Relaxed structures: Ba4PoTe3

In Ba4PoTe3, every Po atom was replaced by O, S or Se. Each began in the structure of Ba4PoTe3, and the atoms and the lattice relaxed within its symmetry.

Ba4PoTe3 (Pm-3m), relaxed in optB86b-vdW (VASP):
{"group": "Pm-3m", "cell": {"a": 7.019}, "sites": [["Ba", "1b", 0.5, 0.5, 0.5], ["Ba", "3d", 0, 0, 0.5], ["Po", "1a", 0, 0, 0], ["Te", "3c", 0, 0.5, 0.5]]}

Ba4PoTe3 (Pm-3m), relaxed in r2SCAN+D3(BJ) (our DFT code):
{"group": "Pm-3m", "cell": {"a": 7.055}, "sites": [["Ba", "1b", 0.5, 0.5, 0.5], ["Ba", "3d", 0, 0, 0.5], ["Po", "1a", 0, 0, 0], ["Te", "3c", 0, 0.5, 0.5]]}

Ba4PoTe3 (Pm-3m), relaxed in rMS-RPBEl (VASP):
{"group": "Pm-3m", "cell": {"a": 7.161}, "sites": [["Ba", "1b", 0.5, 0.5, 0.5], ["Ba", "3d", 0, 0, 0.5], ["Po", "1a", 0, 0, 0], ["Te", "3c", 0, 0.5, 0.5]]}

Ba4PoTe3 (Pm-3m), relaxed in HSE12 (VASP):
{"group": "Pm-3m", "cell": {"a": 7.069}, "sites": [["Ba", "1b", 0.5, 0.5, 0.5], ["Ba", "3d", 0, 0, 0.5], ["Po", "1a", 0, 0, 0], ["Te", "3c", 0, 0.5, 0.5]]}

Ba4Te3O (Pm-3m), relaxed in optB86b-vdW (VASP):
{"group": "Pm-3m", "cell": {"a": 6.769}, "sites": [["Ba", "1b", 0.5, 0.5, 0.5], ["Ba", "3d", 0, 0, 0.5], ["O", "1a", 0, 0, 0], ["Te", "3c", 0, 0.5, 0.5]]}

Ba4Te3O (Pm-3m), relaxed in r2SCAN+D3(BJ) (our DFT code):
{"group": "Pm-3m", "cell": {"a": 6.8}, "sites": [["Ba", "1b", 0.5, 0.5, 0.5], ["Ba", "3d", 0, 0, 0.5], ["O", "1a", 0, 0, 0], ["Te", "3c", 0, 0.5, 0.5]]}

Ba4Te3O (Pm-3m), relaxed in rMS-RPBEl (VASP):
{"group": "Pm-3m", "cell": {"a": 6.898}, "sites": [["Ba", "1b", 0.5, 0.5, 0.5], ["Ba", "3d", 0, 0, 0.5], ["O", "1a", 0, 0, 0], ["Te", "3c", 0, 0.5, 0.5]]}

Ba4Te3O (Pm-3m), relaxed in HSE06 (our DFT code):
{"group": "Pm-3m", "cell": {"a": 6.816}, "sites": [["Ba", "1b", 0.5, 0.5, 0.5], ["Ba", "3d", 0, 0, 0.5], ["O", "1a", 0, 0, 0], ["Te", "3c", 0, 0.5, 0.5]]}

Ba4Te3O (Pm-3m), relaxed in HSE12 (VASP):
{"group": "Pm-3m", "cell": {"a": 6.805}, "sites": [["Ba", "1b", 0.5, 0.5, 0.5], ["Ba", "3d", 0, 0, 0.5], ["O", "1a", 0, 0, 0], ["Te", "3c", 0, 0.5, 0.5]]}

Ba4Te3S (Pm-3m), relaxed in optB86b-vdW (VASP):
{"group": "Pm-3m", "cell": {"a": 6.857}, "sites": [["Ba", "1b", 0.5, 0.5, 0.5], ["Ba", "3d", 0, 0, 0.5], ["S", "1a", 0, 0, 0], ["Te", "3c", 0, 0.5, 0.5]]}

Ba4Te3S (Pm-3m), relaxed in rMS-RPBEl (VASP):
{"group": "Pm-3m", "cell": {"a": 6.992}, "sites": [["Ba", "1b", 0.5, 0.5, 0.5], ["Ba", "3d", 0, 0, 0.5], ["S", "1a", 0, 0, 0], ["Te", "3c", 0, 0.5, 0.5]]}

Ba4Te3S (Pm-3m), relaxed in HSE06 (our DFT code):
{"group": "Pm-3m", "cell": {"a": 6.912}, "sites": [["Ba", "1b", 0.5, 0.5, 0.5], ["Ba", "3d", 0, 0, 0.5], ["S", "1a", 0, 0, 0], ["Te", "3c", 0, 0.5, 0.5]]}

Ba4Te3S (Pm-3m), relaxed in HSE12 (VASP):
{"group": "Pm-3m", "cell": {"a": 6.902}, "sites": [["Ba", "1b", 0.5, 0.5, 0.5], ["Ba", "3d", 0, 0, 0.5], ["S", "1a", 0, 0, 0], ["Te", "3c", 0, 0.5, 0.5]]}

Ba4Te3Se (Pm-3m), relaxed in r2SCAN (our DFT code):
{"group": "Pm-3m", "cell": {"a": 6.971}, "sites": [["Ba", "1b", 0.5, 0.5, 0.5], ["Ba", "3d", 0, 0, 0.5], ["Se", "1a", 0, 0, 0], ["Te", "3c", 0, 0.5, 0.5]]}

Ba4Te3Se (Pm-3m), relaxed in optB86b-vdW (VASP):
{"group": "Pm-3m", "cell": {"a": 6.899}, "sites": [["Ba", "1b", 0.5, 0.5, 0.5], ["Ba", "3d", 0, 0, 0.5], ["Se", "1a", 0, 0, 0], ["Te", "3c", 0, 0.5, 0.5]]}

Ba4Te3Se (Pm-3m), relaxed in r2SCAN+D3(BJ) (our DFT code):
{"group": "Pm-3m", "cell": {"a": 6.93}, "sites": [["Ba", "1b", 0.5, 0.5, 0.5], ["Ba", "3d", 0, 0, 0.5], ["Se", "1a", 0, 0, 0], ["Te", "3c", 0, 0.5, 0.5]]}

Ba4Te3Se (Pm-3m), relaxed in rMS-RPBEl (VASP):
{"group": "Pm-3m", "cell": {"a": 7.036}, "sites": [["Ba", "1b", 0.5, 0.5, 0.5], ["Ba", "3d", 0, 0, 0.5], ["Se", "1a", 0, 0, 0], ["Te", "3c", 0, 0.5, 0.5]]}

Ba4Te3Se (Pm-3m), relaxed in HSE06 (our DFT code):
{"group": "Pm-3m", "cell": {"a": 6.954}, "sites": [["Ba", "1b", 0.5, 0.5, 0.5], ["Ba", "3d", 0, 0, 0.5], ["Se", "1a", 0, 0, 0], ["Te", "3c", 0, 0.5, 0.5]]}

Ba4Te3Se (Pm-3m), relaxed in HSE12 (VASP):
{"group": "Pm-3m", "cell": {"a": 6.943}, "sites": [["Ba", "1b", 0.5, 0.5, 0.5], ["Ba", "3d", 0, 0, 0.5], ["Se", "1a", 0, 0, 0], ["Te", "3c", 0, 0.5, 0.5]]}

Ba4Te3Se (Pm-3m), held on the lattice of Ba4PoTe3, relaxed in r2SCAN (our DFT code):
{"group": "Pm-3m", "cell": {"a": 7.098}, "sites": [["Ba", "1b", 0.5, 0.5, 0.5], ["Ba", "3d", 0, 0, 0.5], ["Se", "1a", 0, 0, 0], ["Te", "3c", 0, 0.5, 0.5]]}

Ba4Te3Se (Pm-3m), held on the lattice of Ba4PoTe3, relaxed in PBEsol (our DFT code):
{"group": "Pm-3m", "cell": {"a": 6.976}, "sites": [["Ba", "1b", 0.5, 0.5, 0.5], ["Ba", "3d", 0, 0, 0.5], ["Se", "1a", 0, 0, 0], ["Te", "3c", 0, 0.5, 0.5]]}

Ba4Te3Se (Pm-3m), held on the lattice of Ba4PoTe3, relaxed in optB86b-vdW (VASP):
{"group": "Pm-3m", "cell": {"a": 7.019}, "sites": [["Ba", "1b", 0.5, 0.5, 0.5], ["Ba", "3d", 0, 0, 0.5], ["Se", "1a", 0, 0, 0], ["Te", "3c", 0, 0.5, 0.5]]}

Ba4Te3Se (Pm-3m), held on the lattice of Ba4PoTe3, relaxed in r2SCAN+D3(BJ) (our DFT code):
{"group": "Pm-3m", "cell": {"a": 7.055}, "sites": [["Ba", "1b", 0.5, 0.5, 0.5], ["Ba", "3d", 0, 0, 0.5], ["Se", "1a", 0, 0, 0], ["Te", "3c", 0, 0.5, 0.5]]}

Ba4Te3Se (Pm-3m), held on the lattice of Ba4PoTe3, relaxed in rMS-RPBEl (VASP):
{"group": "Pm-3m", "cell": {"a": 7.161}, "sites": [["Ba", "1b", 0.5, 0.5, 0.5], ["Ba", "3d", 0, 0, 0.5], ["Se", "1a", 0, 0, 0], ["Te", "3c", 0, 0.5, 0.5]]}

Ba4Te3Se (Pm-3m), held on the lattice of Ba4PoTe3, relaxed in HSE06 (our DFT code):
{"group": "Pm-3m", "cell": {"a": 7.08}, "sites": [["Ba", "1b", 0.5, 0.5, 0.5], ["Ba", "3d", 0, 0, 0.5], ["Se", "1a", 0, 0, 0], ["Te", "3c", 0, 0.5, 0.5]]}

Ba4Te3Se (Pm-3m), held on the lattice of Ba4PoTe3, relaxed in HSE12 (VASP):
{"group": "Pm-3m", "cell": {"a": 7.069}, "sites": [["Ba", "1b", 0.5, 0.5, 0.5], ["Ba", "3d", 0, 0, 0.5], ["Se", "1a", 0, 0, 0], ["Te", "3c", 0, 0.5, 0.5]]}
